Relaxed structures from a DFT study of C on Si's site next to interstitial N in Si (Fd-3m)

They can include metastable forms, forms that only their symmetry keeps from distorting, and reference structures, such as a clean host or a free molecule. Many lattices were held, and may come from another functional. Learned potentials proposed many of the starting structures, and made any amorphous part.

A supercell with the defect (1 C, 1 N and 215 Si atoms, net moment 1 μB), relaxed in r2SCAN:
217
Lattice="16.3327 0 0 0 0 16.3327 0 -16.3327 0" pbc="T T T"
Si 0.658 -15.667 0.641
Si 14.283 -12.982 0.631
Si 6.121 -15.653 0.677
Si 11.582 -15.663 0.659
Si 3.395 -12.936 0.672
Si 8.856 -12.934 0.681
Si 0.669 -10.227 0.667
Si 6.125 -10.214 0.681
Si 11.579 -10.216 0.684
Si 3.392 -7.493 0.689
Si 8.853 -7.496 0.688
Si 14.301 -7.467 0.66
Si 0.684 -4.76 0.679
Si 6.116 -4.773 0.707
Si 11.581 -4.767 0.671
Si 3.424 -2.039 0.705
Si 8.839 -2.047 0.69
Si 14.298 -2.043 0.661
Si 4.761 -14.291 2.037
Si 10.229 -14.298 2.032
Si 15.651 -14.302 2.023
Si 2.04 -11.568 2.036
Si 7.492 -11.572 2.039
Si 12.944 -11.593 2.026
Si 10.218 -8.855 2.047
Si 4.766 -8.849 2.042
Si 15.652 -8.843 2.04
Si 12.937 -6.126 2.042
Si 10.22 -3.403 2.038
Si 15.65 -3.4 2.037
Si 2.023 -0.68 2.027
Si 12.94 -0.684 2.031
Si 2.031 -6.126 2.051
Si 7.496 -6.13 2.052
Si 4.762 -3.405 2.069
Si 7.486 -0.68 2.054
Si 8.877 -15.657 3.411
Si 14.296 -15.657 3.4
Si 3.387 -15.649 3.389
Si 0.673 -12.931 3.39
Si 6.129 -12.933 3.399
Si 11.583 -12.94 3.407
Si 3.4 -10.206 3.402
Si 8.85 -10.212 3.405
Si 14.291 -10.214 3.415
Si 0.667 -7.472 3.426
Si 6.123 -7.487 3.407
Si 11.577 -7.49 3.408
Si 3.383 -4.76 3.422
Si 8.861 -4.765 3.407
Si 14.292 -4.76 3.408
Si 0.672 -2.038 3.406
Si 6.118 -2.039 3.418
Si 11.582 -2.042 3.403
Si 2.039 -14.281 4.752
Si 7.503 -14.291 4.754
Si 12.943 -14.302 4.777
Si 4.769 -11.565 4.759
Si 10.22 -11.57 4.761
Si 15.652 -11.591 4.783
Si 2.038 -8.842 4.765
Si 7.489 -8.847 4.765
Si 12.94 -8.828 4.793
Si 4.759 -6.123 4.766
Si 10.222 -6.126 4.774
Si 15.647 -6.089 4.806
Si 2.021 -3.393 4.786
Si 7.489 -3.4 4.758
Si 12.935 -3.4 4.773
Si 4.739 -0.674 4.764
Si 10.249 -0.68 4.792
Si 15.651 -0.679 4.775
Si 0.694 -15.646 6.121
Si 6.119 -15.643 6.101
Si 3.398 -12.918 6.115
Si 8.862 -12.932 6.125
Si 0.671 -10.198 6.125
Si 6.127 -10.205 6.127
Si 11.58 -10.216 6.134
Si 3.393 -7.478 6.132
Si 8.853 -7.488 6.128
Si 6.127 -4.763 6.121
Si 11.572 -4.754 6.142
Si 3.383 -2.036 6.144
Si 8.839 -2.032 6.113
Si 14.29 -2.041 6.143
Si 11.631 -15.664 6.185
Si 14.306 -12.977 6.17
Si 14.278 -7.429 6.182
Si 0.656 -4.706 6.199
Si 4.778 -14.271 7.463
Si 10.224 -14.297 7.488
Si 2.039 -11.555 7.478
Si 7.501 -11.563 7.484
Si 12.943 -11.585 7.494
Si 4.76 -8.842 7.488
Si 10.225 -8.841 7.489
Si 15.647 -8.831 7.494
Si 2.033 -6.107 7.495
Si 7.485 -6.127 7.484
Si 4.767 -3.397 7.477
Si 10.179 -3.4 7.469
Si 2.035 -0.656 7.51
Si 7.468 -0.671 7.464
Si 15.675 -14.357 7.552
Si 12.94 -6.026 7.584
Si 15.643 -3.299 7.597
Si 13.013 -0.695 7.585
Si 3.433 -15.634 8.823
Si 8.807 -15.63 8.822
Si 0.695 -12.927 8.84
Si 6.118 -12.91 8.839
Si 3.388 -10.195 8.848
Si 14.295 -10.208 8.85
Si 6.12 -7.482 8.849
Si 8.837 -4.762 8.847
Si 3.381 -4.723 8.839
Si 6.125 -2.038 8.838
Si 11.498 -2.014 8.822
Si 11.632 -12.995 8.856
Si 8.875 -10.219 8.851
Si 0.66 -7.457 8.858
Si 11.574 -7.467 8.861
Si 14.539 -15.854 9.043
Si 14.257 -4.588 9.018
Si 0.589 -1.822 8.984
C 15.853 -0.608 10.124
Si 13.019 -14.389 10.222
Si 2.044 -14.314 10.177
Si 7.47 -14.271 10.2
Si 4.742 -11.57 10.204
Si 10.25 -11.601 10.204
Si 15.654 -11.578 10.205
Si 7.488 -8.858 10.207
Si 2.026 -8.833 10.211
Si 12.937 -8.84 10.21
Si 4.747 -6.108 10.203
Si 10.191 -6.124 10.211
Si 15.645 -6.078 10.232
Si 7.475 -3.402 10.206
Si 2.019 -3.329 10.196
Si 4.771 -0.673 10.198
Si 10.143 -0.653 10.179
Si 12.759 -3.205 10.374
Si 0.597 -15.784 11.352
N 13.372 -1.913 11.44
Si 11.492 -15.62 11.537
Si 6.124 -15.645 11.564
Si 3.384 -12.948 11.566
Si 8.84 -12.919 11.561
Si 14.293 -12.945 11.568
Si 0.673 -10.21 11.567
Si 6.12 -10.221 11.567
Si 11.58 -10.213 11.568
Si 3.422 -7.504 11.567
Si 8.839 -7.494 11.576
Si 14.292 -7.471 11.572
Si 0.777 -4.799 11.554
Si 6.121 -4.77 11.57
Si 11.512 -4.764 11.607
Si 3.425 -2.041 11.569
Si 8.826 -2.039 11.569
Si 15.065 -1.594 11.556
Si 12.731 -0.851 12.733
Si 15.642 -14.401 12.824
Si 4.766 -14.284 12.924
Si 10.181 -14.271 12.932
Si 2.02 -11.592 12.923
Si 7.489 -11.564 12.927
Si 12.937 -11.579 12.927
Si 4.761 -8.873 12.932
Si 10.22 -8.847 12.928
Si 15.65 -8.843 12.929
Si 2.09 -6.152 12.941
Si 7.462 -6.148 12.936
Si 12.932 -6.101 12.925
Si 4.773 -3.407 12.935
Si 15.851 -3.378 12.893
Si 2.019 -0.674 12.861
Si 7.474 -0.676 12.932
Si 10.131 -3.433 12.96
Si 14.256 -15.838 14.093
Si 0.654 -13.005 14.234
Si 14.316 -4.684 14.21
Si 3.382 -15.647 14.253
Si 8.836 -15.65 14.291
Si 6.126 -12.926 14.289
Si 11.58 -12.949 14.285
Si 3.382 -10.226 14.289
Si 8.862 -10.215 14.291
Si 14.294 -10.216 14.288
Si 0.682 -7.481 14.285
Si 6.116 -7.514 14.301
Si 11.58 -7.479 14.293
Si 3.431 -4.778 14.305
Si 8.796 -4.793 14.319
Si 0.786 -2.051 14.324
Si 11.503 -2.084 14.301
Si 6.12 -2.042 14.298
Si 12.954 -14.384 15.558
Si 2.034 -14.299 15.634
Si 4.759 -11.571 15.65
Si 15.652 -11.611 15.62
Si 15.654 -6.081 15.609
Si 12.935 -3.398 15.629
Si 4.747 -0.676 15.638
Si 15.65 -0.715 15.587
Si 7.484 -14.288 15.655
Si 10.226 -11.581 15.65
Si 2.031 -8.852 15.652
Si 7.497 -8.86 15.655
Si 12.938 -8.849 15.652
Si 4.773 -6.143 15.669
Si 10.206 -6.131 15.656
Si 2.098 -3.418 15.688
Si 7.464 -3.407 15.675
Si 10.19 -0.678 15.656

A supercell with the defect (1 C, 1 N and 63 Si atoms, net moment 1 μB), relaxed in r2SCAN:
65
Lattice="10.8884 0 0 0 0 10.8885 0 -10.8885 0" pbc="T T T"
Si 6.035 -10.328 0.472
N 2.478 -1.931 0.548
Si 0.621 -10.187 0.642
Si 3.405 -7.484 0.684
Si 8.834 -7.515 0.682
Si 0.625 -4.784 0.719
Si 6.208 -4.803 0.656
Si 8.853 -2.041 0.681
Si 4.165 -1.592 0.668
Si 1.858 -0.858 1.849
Si 4.751 -8.936 1.955
Si 10.215 -8.83 2.041
Si 2.053 -6.112 2.038
Si 4.959 -3.381 2.007
Si 7.466 -0.664 1.982
Si 7.494 -6.171 2.054
Si 10.145 -3.438 2.076
Si 3.363 -10.365 3.231
Si 3.433 -4.707 3.344
Si 8.844 -10.199 3.381
Si 0.709 -7.495 3.409
Si 6.092 -7.537 3.373
Si 8.819 -4.807 3.446
Si 0.627 -2.089 3.429
Si 6.217 -2.041 3.437
Si 2.084 -8.9 4.713
Si 7.488 -8.842 4.748
Si 4.755 -0.704 4.708
Si 4.764 -6.111 4.76
Si 10.236 -6.14 4.773
Si 2.058 -3.405 4.755
Si 7.505 -3.415 4.816
Si 10.21 -0.668 4.789
Si 6.101 -10.202 6.082
Si 8.853 -7.485 6.122
Si 0.704 -4.772 6.132
Si 3.409 -2.042 6.124
Si 0.747 -10.212 6.153
Si 3.396 -7.498 6.158
Si 6.098 -4.727 6.182
Si 8.834 -2.036 6.156
Si 4.776 -8.89 7.526
Si 10.248 -8.834 7.468
Si 7.489 -6.111 7.481
Si 10.213 -3.403 7.464
Si 7.445 -0.649 7.481
Si 2.067 -6.066 7.56
Si 4.75 -3.313 7.58
Si 2.132 -0.689 7.561
Si 8.825 -10.165 8.796
Si 6.109 -7.454 8.837
Si 8.841 -4.741 8.837
Si 0.625 -2.007 8.816
Si 0.737 -7.519 8.861
Si 3.647 -10.395 9.03
Si 3.363 -4.61 8.995
Si 6.024 -1.829 8.976
C 4.96 -0.602 10.126
Si 2.131 -8.926 10.22
Si 7.458 -8.843 10.174
Si 4.753 -6.09 10.219
Si 10.203 -6.148 10.201
Si 7.463 -3.338 10.189
Si 10.15 -0.645 10.162
Si 1.868 -3.219 10.364

A supercell with the defect (1 C, 1 N and 63 Si atoms, net moment 1 μB), relaxed in HSE06:
65
Lattice="10.8884 0 0 0 0 10.8885 0 -10.8885 0" pbc="T T T"
Si 6.033 -10.329 0.463
Si 0.617 -10.186 0.639
N 2.486 -1.925 0.556
Si 3.405 -7.485 0.684
Si 8.834 -7.516 0.681
Si 0.626 -4.781 0.721
Si 6.209 -4.806 0.656
Si 8.853 -2.041 0.682
Si 4.173 -1.59 0.673
Si 1.849 -0.858 1.847
Si 4.75 -8.94 1.95
Si 10.214 -8.83 2.041
Si 2.053 -6.112 2.039
Si 4.964 -3.385 2.009
Si 7.462 -0.665 1.978
Si 7.494 -6.173 2.054
Si 10.143 -3.441 2.077
Si 3.363 -10.37 3.225
Si 3.434 -4.708 3.345
Si 8.841 -10.2 3.379
Si 0.709 -7.496 3.41
Si 6.089 -7.54 3.372
Si 8.817 -4.809 3.447
Si 0.623 -2.091 3.43
Si 6.218 -2.041 3.436
Si 2.085 -8.903 4.71
Si 7.488 -8.842 4.747
Si 4.754 -0.705 4.705
Si 4.764 -6.112 4.76
Si 10.236 -6.14 4.773
Si 2.058 -3.405 4.755
Si 7.507 -3.414 4.817
Si 10.207 -0.669 4.789
Si 6.099 -10.203 6.08
Si 8.852 -7.485 6.122
Si 0.704 -4.772 6.132
Si 3.409 -2.042 6.124
Si 0.747 -10.213 6.152
Si 3.396 -7.5 6.158
Si 6.097 -4.727 6.182
Si 8.835 -2.036 6.16
Si 4.777 -8.89 7.526
Si 10.249 -8.833 7.466
Si 7.49 -6.108 7.48
Si 10.216 -3.403 7.467
Si 7.443 -0.649 7.481
Si 2.068 -6.066 7.56
Si 4.751 -3.311 7.581
Si 2.134 -0.687 7.562
Si 8.825 -10.164 8.793
Si 6.11 -7.453 8.835
Si 8.84 -4.738 8.839
Si 0.628 -2.005 8.819
Si 0.737 -7.519 8.861
Si 3.652 -10.396 9.033
Si 3.363 -4.608 8.997
Si 6.021 -1.825 8.981
C 4.959 -0.6 10.125
Si 2.132 -8.927 10.219
Si 7.459 -8.842 10.172
Si 4.753 -6.09 10.217
Si 10.204 -6.146 10.202
Si 7.461 -3.336 10.191
Si 10.147 -0.644 10.16
Si 1.873 -3.211 10.372

A supercell with the defect (1 C, 1 N and 63 Si atoms, net moment 1 μB), relaxed in PBEsol:
65
Lattice="10.8884 0 0 0 0 10.8885 0 -10.8885 0" pbc="T T T"
Si 6.031 -10.327 0.463
N 2.48 -1.928 0.546
Si 0.618 -10.182 0.636
Si 3.405 -7.482 0.685
Si 8.83 -7.513 0.685
Si 0.623 -4.786 0.719
Si 6.21 -4.804 0.651
Si 8.855 -2.038 0.684
Si 4.173 -1.577 0.683
Si 1.846 -0.863 1.846
Si 4.753 -8.937 1.95
Si 10.213 -8.827 2.042
Si 2.052 -6.112 2.039
Si 4.961 -3.383 2.013
Si 7.46 -0.66 1.976
Si 7.489 -6.171 2.06
Si 10.143 -3.439 2.078
Si 3.367 -10.381 3.209
Si 3.434 -4.709 3.345
Si 8.843 -10.201 3.379
Si 0.713 -7.499 3.41
Si 6.085 -7.54 3.375
Si 0.625 -2.093 3.439
Si 6.225 -2.04 3.438
Si 8.82 -4.812 3.451
Si 2.095 -8.908 4.703
Si 7.489 -8.842 4.747
Si 4.754 -0.706 4.701
Si 4.764 -6.113 4.763
Si 10.241 -6.145 4.774
Si 2.061 -3.408 4.758
Si 7.508 -3.419 4.821
Si 10.21 -0.665 4.794
Si 6.094 -10.202 6.078
Si 8.852 -7.485 6.123
Si 0.706 -4.775 6.134
Si 3.411 -2.041 6.124
Si 0.755 -10.212 6.151
Si 3.391 -7.501 6.16
Si 6.093 -4.726 6.186
Si 8.833 -2.035 6.161
Si 4.771 -8.891 7.528
Si 10.253 -8.833 7.464
Si 7.49 -6.108 7.48
Si 10.214 -3.405 7.462
Si 7.437 -0.65 7.48
Si 2.069 -6.065 7.566
Si 4.751 -3.31 7.584
Si 2.139 -0.685 7.564
Si 8.824 -10.163 8.789
Si 6.107 -7.452 8.834
Si 8.84 -4.737 8.84
Si 0.626 -2.004 8.81
Si 0.74 -7.523 8.863
Si 3.656 -10.401 9.036
Si 3.359 -4.606 8.998
Si 6.015 -1.823 8.984
C 4.958 -0.594 10.127
Si 2.138 -8.929 10.218
Si 7.458 -8.84 10.172
Si 4.75 -6.088 10.216
Si 10.202 -6.15 10.2
Si 7.46 -3.33 10.189
Si 10.146 -0.644 10.158
Si 1.868 -3.22 10.36

A supercell with the defect (1 C, 1 N and 63 Si atoms, net moment 1 μB), relaxed in RPBE:
65
Lattice="10.8884 0 0 0 0 10.8885 0 -10.8885 0" pbc="T T T"
Si 6.036 -10.323 0.47
Si 0.619 -10.182 0.638
N 2.481 -1.934 0.551
Si 3.405 -7.484 0.683
Si 8.831 -7.513 0.683
Si 0.623 -4.788 0.718
Si 6.208 -4.802 0.652
Si 8.854 -2.039 0.682
Si 4.176 -1.573 0.691
Si 1.85 -0.857 1.855
Si 4.752 -8.936 1.954
Si 10.213 -8.827 2.042
Si 2.054 -6.113 2.039
Si 4.962 -3.383 2.015
Si 7.463 -0.661 1.979
Si 7.489 -6.171 2.057
Si 10.144 -3.44 2.077
Si 3.366 -10.375 3.219
Si 3.435 -4.708 3.344
Si 8.843 -10.2 3.38
Si 0.713 -7.498 3.41
Si 6.086 -7.538 3.375
Si 8.819 -4.811 3.448
Si 0.623 -2.091 3.437
Si 6.223 -2.039 3.44
Si 2.093 -8.906 4.706
Si 7.488 -8.842 4.747
Si 4.754 -0.705 4.706
Si 4.763 -6.112 4.761
Si 10.239 -6.144 4.773
Si 2.059 -3.407 4.757
Si 7.507 -3.418 4.82
Si 10.208 -0.666 4.793
Si 6.097 -10.202 6.08
Si 8.852 -7.485 6.122
Si 0.706 -4.775 6.132
Si 3.41 -2.042 6.123
Si 0.752 -10.212 6.151
Si 3.392 -7.5 6.156
Si 6.093 -4.727 6.184
Si 8.834 -2.036 6.16
Si 4.772 -8.888 7.525
Si 10.251 -8.834 7.465
Si 7.489 -6.109 7.48
Si 10.214 -3.406 7.463
Si 7.441 -0.65 7.48
Si 2.07 -6.067 7.561
Si 4.751 -3.313 7.582
Si 2.135 -0.685 7.561
Si 8.825 -10.163 8.792
Si 6.107 -7.452 8.835
Si 8.84 -4.739 8.839
Si 0.626 -2.005 8.811
Si 0.738 -7.521 8.861
Si 3.649 -10.394 9.029
Si 3.36 -4.61 8.994
Si 6.02 -1.828 8.978
C 4.961 -0.594 10.124
Si 2.133 -8.927 10.216
Si 7.459 -8.84 10.173
Si 10.202 -6.15 10.199
Si 4.75 -6.089 10.216
Si 7.461 -3.333 10.188
Si 10.148 -0.645 10.16
Si 1.868 -3.228 10.356
